Relaxed crystal structures

K3P11 (Pbcn), relaxed in r2SCAN+rVV10:
{"group": "Pbcn", "cell": {"a": 10.408, "b": 13.93, "c": 10.249}, "sites": [["K", "4c", 0, 0.2047, 0.25], ["K", "8d", 0.2298, 0.4877, 0.0791], ["P", "4c", 0, 0.9705, 0.25], ["P", "8d", 0.0174, 0.3491, 0.5004], ["P", "8d", 0.0802, 0.1326, 0.8865], ["P", "8d", 0.0822, 0.3783, 0.8187], ["P", "8d", 0.0965, 0.2132, 0.5627], ["P", "8d", 0.1825, 0.2409, 0.7606]]}

CsKP2 (P212121), relaxed in r2SCAN+rVV10:
{"group": "P2_12_12_1", "cell": {"a": 7.063, "b": 6.041, "c": 11.751}, "sites": [["K", "4a", 0.361, 0.898, 0.0527], ["Cs", "4a", 0.1117, 0.6463, 0.3491], ["P", "4a", 0.3506, 0.1407, 0.2933], ["P", "4a", 0.4274, 0.3917, 0.1588]]}

Cs2KMg3P3 (P4/nmm), relaxed in r2SCAN+rVV10:
{"group": "P4/nmm", "origin": 2, "cell": {"a": 4.478, "c": 24.365}, "sites": [["Mg", "2a", 0.75, 0.25, 0], ["Mg", "4f", 0.75, 0.25, 0.347], ["P", "2c", 0.25, 0.25, 0.0567], ["P", "2c", 0.25, 0.25, 0.4038], ["P", "2c", 0.25, 0.25, 0.7096], ["Cs", "2c", 0.25, 0.25, 0.2225], ["Cs", "2c", 0.25, 0.25, 0.8754], ["K", "2c", 0.25, 0.25, 0.5425]]}

KP3I4 (P-1), relaxed in r2SCAN+rVV10:
{"group": "P-1", "cell": {"a": 8.461, "b": 8.322, "c": 8.419, "alpha": 103.19, "beta": 98.49, "gamma": 89.27}, "sites": [["K", "1e", 0.5, 0.5, 0], ["K", "1f", 0.5, 0, 0.5], ["P", "2i", 0.2066, 1.0549, 0.9243], ["P", "2i", 1.0738, 0.2442, 1.0905], ["P", "2i", 0.9971, 1.0866, 0.2504], ["I", "2i", 0.3455, 0.329, 0.2943], ["I", "2i", 0.1843, 0.7001, 0.609], ["I", "2i", 0.7591, 0.2, 0.8601], ["I", "2i", 0.7837, 0.7496, 0.2785]]}

KP3I4 (P-1), relaxed in r2SCAN:
{"group": "P-1", "cell": {"a": 8.579, "b": 8.596, "c": 8.569, "alpha": 102.23, "beta": 99.1, "gamma": 87.84}, "sites": [["K", "1e", 0.5, 0.5, 0], ["K", "1f", 0.5, 0, 0.5], ["P", "2i", 0.2052, 0.0491, 0.9273], ["P", "2i", 0.0698, 0.2332, 0.0836], ["P", "2i", 0.994, 0.0847, 0.2442], ["I", "2i", 0.333, 0.3204, 0.2854], ["I", "2i", 0.1849, 0.7029, 0.6237], ["I", "2i", 0.7555, 0.1954, 0.8525], ["I", "2i", 0.7811, 0.7586, 0.272]]}

KP3I4 (P-1), relaxed in r2SCAN+rVV10:
{"group": "P-1", "cell": {"a": 8.866, "b": 7.937, "c": 9.097, "alpha": 113.54, "beta": 106.77, "gamma": 75.9}, "sites": [["K", "2i", 0.3188, 0.8424, 0.543], ["P", "2i", 0.137, 0.1519, 0.2155], ["P", "2i", 0.0815, 0.714, 0.9211], ["P", "2i", 0.7657, 0.0629, 0.9983], ["I", "2i", 0.9691, 0.8629, 0.2435], ["I", "2i", 0.3241, 0.3691, 0.2306], ["I", "2i", 0.4591, 0.7862, 0.1855], ["I", "2i", 0.7964, 0.4631, 0.337]]}

KP3I4 (P-1), relaxed in r2SCAN+rVV10:
{"group": "P-1", "cell": {"a": 8.767, "b": 8.402, "c": 9.674, "alpha": 117.63, "beta": 117.13, "gamma": 79.11}, "sites": [["K", "2i", 0.2561, 0.715, 0.5434], ["P", "2i", 0.1746, 0.1977, 0.2077], ["P", "2i", 0.0767, 0.7475, 0.9792], ["P", "2i", 0.7545, 0.0498, 0.9796], ["I", "2i", 0.0336, 0.9894, 0.3113], ["I", "2i", 0.3446, 0.4061, 0.184], ["I", "2i", 0.5035, 0.8882, 0.254], ["I", "2i", 0.8447, 0.5038, 0.2631]]}

K2P7I11 (P1), relaxed in r2SCAN+rVV10:
{"group": "P1", "cell": {"a": 8.773, "b": 12.132, "c": 8.743, "alpha": 115.68, "beta": 109.3, "gamma": 74.09}, "sites": [["K", "1a", 0.19, 0.18, 0.637], ["K", "1a", 0.6328, 1.0037, 0.3936], ["P", "1a", 0.108, 1.0079, 0.1558], ["P", "1a", 0.7249, 0.1823, 0.8806], ["P", "1a", -0.0805, 0.2832, 0.0998], ["P", "1a", 0.9107, 0.9103, 0.9386], ["P", "1a", 0.6922, 1.0578, 0.9942], ["P", "1a", 0.1382, 0.1355, 0.0465], ["P", "1a", 0.7729, 0.6672, 0.6271], ["I", "1a", 0.4873, 0.3459, 0.9824], ["I", "1a", 0.3371, 0.8427, 0.0397], ["I", "1a", 0.3277, 0.2561, 0.3613], ["I", "1a", 0.4963, 0.9376, 0.6741], ["I", "1a", -0.042, 0.3937, 0.9296], ["I", "1a", 0.879, 0.7963, 0.1105], ["I", "1a", 0.8253, 0.2043, 0.3532], ["I", "1a", 0.0004, 0.9808, 0.6797], ["I", "1a", 0.0452, 0.533, 0.6585], ["I", "1a", 0.5717, 0.546, 0.5961], ["I", "1a", 0.7293, 0.6491, 0.3213]]}

KP3I4 (P21/c), relaxed in r2SCAN+rVV10:
{"group": "P2_1/c", "cell": {"a": 8.747, "b": 12.574, "c": 10.407, "beta": 98.16}, "sites": [["K", "4e", 0.3956, 0.2909, 0.2353], ["P", "4e", 0.2236, 0.9662, 0.9836], ["P", "4e", -0.0264, 0.0777, 0.1691], ["P", "4e", 0.8826, 0.0699, 0.8356], ["I", "4e", 0.1374, 0.2086, 0.9621], ["I", "4e", 0.3328, 0.7733, 0.9781], ["I", "4e", 0.8346, 0.0146, 0.352], ["I", "4e", 0.6403, -0.0188, 0.6885]]}

KP3I4 (P21/c), relaxed in r2SCAN+rVV10:
{"group": "P2_1/c", "cell": {"a": 9.035, "b": 16.146, "c": 8.524, "beta": 111.62}, "sites": [["K", "4e", 0.3088, 0.055, 0.5882], ["P", "4e", 0.8261, 0.0605, 0.8053], ["P", "4e", 0.0511, 0.1196, 0.9769], ["P", "4e", 0.2277, 0.0174, 0.0035], ["I", "4e", 0.6534, 0.1813, 0.8152], ["I", "4e", 0.4418, 0.1138, 0.2733], ["I", "4e", 0.11, 0.1975, 0.75], ["I", "4e", 0.9295, 0.0771, 0.2809]]}
